Relaxed structures: Cmcm SnSe(010) on F-43m SiC(110)

3 cells of SnSe(010) on 4 of SiC(110), with [101] along [1-10]; the film is strained by +2.6% and −3.3% in the plane and +0.4% along its normal. The learned potential PET-MAD placed the film on the substrate, for up to three pairs of terminations. DFT then relaxed up to 6 Å on each side of the interface, with the rest of the substrate held and the rest of the film rigid, and the same atoms of each slab alone.

The strained slab of Cmcm SnSe(010) alone (24 Se and 24 Sn atoms), relaxed in r2SCAN+rVV10:
48
Lattice="-6.1523 0 0 -3.0762 -8.7007 0 0 0 34.56" pbc="T T F"
Sn -6.162 -7.307 6.915
Sn -3.256 -4.388 6.915
Sn -6.271 -1.492 6.902
Se -3.371 -7.232 7.239
Se -6.052 -4.328 7.215
Se -2.905 -1.46 7.235
Se -6.418 -7.232 9.606
Se -2.988 -4.326 9.614
Se -5.998 -1.446 9.602
Sn -3.066 -7.29 9.939
Sn -6.334 -4.374 9.921
Sn -3.196 -1.484 9.944
Sn -4.575 -8.587 12.851
Sn -7.652 -5.686 12.851
Sn -4.575 -2.786 12.851
Se -7.649 -8.587 13.122
Se -4.573 -5.687 13.122
Se -1.497 -2.786 13.122
Se -4.573 -8.585 15.565
Se -7.649 -5.685 15.565
Se -4.573 -2.785 15.565
Sn -7.65 -8.586 15.837
Sn -4.574 -5.686 15.837
Sn -1.498 -2.786 15.837
Sn -6.113 -7.137 18.743
Sn -3.037 -4.236 18.743
Sn -6.113 -1.336 18.743
Se -3.035 -7.137 19.015
Se -6.111 -4.236 19.015
Se -3.035 -1.336 19.015
Se -6.111 -7.135 21.458
Se -3.035 -4.235 21.458
Se -6.111 -1.335 21.458
Sn -3.036 -7.136 21.73
Sn -6.112 -4.236 21.73
Sn -3.036 -1.336 21.73
Sn -4.868 -8.449 24.655
Sn -7.944 -5.549 24.655
Sn -4.868 -2.649 24.655
Se -7.646 -8.467 24.973
Se -4.57 -5.567 24.973
Se -1.494 -2.667 24.973
Se -4.552 -8.476 27.362
Se -7.628 -5.575 27.362
Se -4.552 -2.675 27.362
Sn -7.913 -8.483 27.683
Sn -4.837 -5.583 27.683
Sn -1.761 -2.682 27.683
